Relaxed structures: R3m InSe(0001) on R-3m KHoS2(0001)

2 cells of InSe(0001) on 2 of KHoS2(0001), with [1-210] along [11-20]; the film is strained by −0.6% and −0.6% in the plane and +0.5% along its normal. The learned potential PET-MAD placed the film on the substrate, for up to three pairs of terminations. DFT then relaxed up to 6 Å on each side of the interface, with the rest of the substrate held and the rest of the film rigid, and the same atoms of each slab alone.

The interface (6 Ho, 12 In, 6 K, 12 S and 12 Se atoms), relaxed in r2SCAN+rVV10:
48
Lattice="-1.9998 3.4637 0 -5.9993 -3.4637 0 0 0 60.48" pbc="T T F"
K -4.024 -0.015 7.152
S -5.997 -1.152 9.037
S -2.006 -1.157 9.002
Ho -4.02 -2.32 10.533
Ho -1.986 1.16 10.491
S -3.986 0.01 12.012
S -0.015 -0.007 12.013
K -5.999 -1.155 14.147
K -2 -1.155 14.147
S -4 -2.309 16.308
S -2 1.155 16.308
Ho -4 0 17.783
Ho 0 0 17.783
S -5.999 -1.155 19.258
S -2 -1.155 19.258
K -4 -2.309 21.419
K -2 1.155 21.419
S -5.987 -3.455 23.561
S -4.008 -0.003 23.563
Ho -1.98 -1.142 25.032
Ho -6.016 -1.162 25.064
S -3.997 -2.305 26.513
S -1.998 1.158 26.497
K -3.981 0.015 28.38
Se -6.035 -1.16 30.998
Se -2.038 -1.163 31.047
In -4.059 -2.328 32.318
In -2.014 1.16 32.32
In -4.033 -2.312 35.098
In -2.027 1.156 35.102
Se -6.029 -1.155 36.372
Se -2.03 -1.155 36.372
Se -4.032 0.001 39.497
Se -0.032 0.001 39.497
In -6.032 -1.153 40.779
In -2.032 -1.153 40.779
In -6.029 -1.156 43.567
In -2.029 -1.156 43.567
Se -4.029 -0.001 44.848
Se -0.03 -0.001 44.848
Se -4.032 -2.308 47.973
Se -2.032 1.156 47.973
In -4.032 0.002 49.256
In -0.033 0.002 49.256
In -4.031 -0.008 52.044
In -0.032 -0.008 52.044
Se -4.033 -2.315 53.33
Se -2.033 1.148 53.33

The slab of R-3m KHoS2(0001) alone (6 Ho, 6 K and 12 S atoms), relaxed in r2SCAN+rVV10:
24
Lattice="-1.9998 3.4637 0 -5.9993 -3.4637 0 0 0 34.56" pbc="T T F"
K -4.024 -0.015 6.651
S -5.997 -1.152 8.536
S -2.006 -1.157 8.501
Ho -4.02 -2.32 10.032
Ho -1.986 1.16 9.99
S -3.986 0.01 11.511
S -0.015 -0.007 11.512
K -5.999 -1.155 13.646
K -2 -1.155 13.646
S -4 -2.309 15.807
S -2 1.155 15.807
Ho -4 0 17.282
Ho 0 0 17.282
S -5.999 -1.155 18.757
S -2 -1.155 18.757
K -4 -2.309 20.918
K -2 1.155 20.918
S -5.987 -3.456 23.077
S -4.013 -0.007 23.081
Ho -3.98 2.32 24.538
Ho -6.021 -1.167 24.573
S -3.998 -2.308 26.045
S -2.001 1.154 26.02
K -3.981 0.01 27.862

The strained slab of R3m InSe(0001) alone (12 In and 12 Se atoms), relaxed in r2SCAN+rVV10:
24
Lattice="-1.9998 3.4637 0 -5.9993 -3.4637 0 0 0 35.84" pbc="T T F"
Se -6.022 -1.143 6.763
Se -2.021 -1.142 6.763
In -4.021 -2.297 8.048
In -2.022 1.167 8.048
In -4.026 -2.304 10.839
In -2.027 1.16 10.84
Se -6.027 -1.149 12.12
Se -2.027 -1.149 12.12
Se -4.029 0.008 15.245
Se -0.03 0.008 15.245
In -6.029 -1.146 16.527
In -2.03 -1.146 16.527
In -6.026 -1.15 19.314
In -2.026 -1.15 19.314
Se -4.027 0.006 20.596
Se -0.027 0.006 20.596
Se -4.029 -2.301 23.721
Se -2.03 1.162 23.721
In -4.029 0.008 25.003
In -0.03 0.008 25.003
In -4.029 -0.001 27.792
In -0.029 -0.001 27.792
Se -4.03 -2.309 29.078
Se -2.03 1.155 29.078
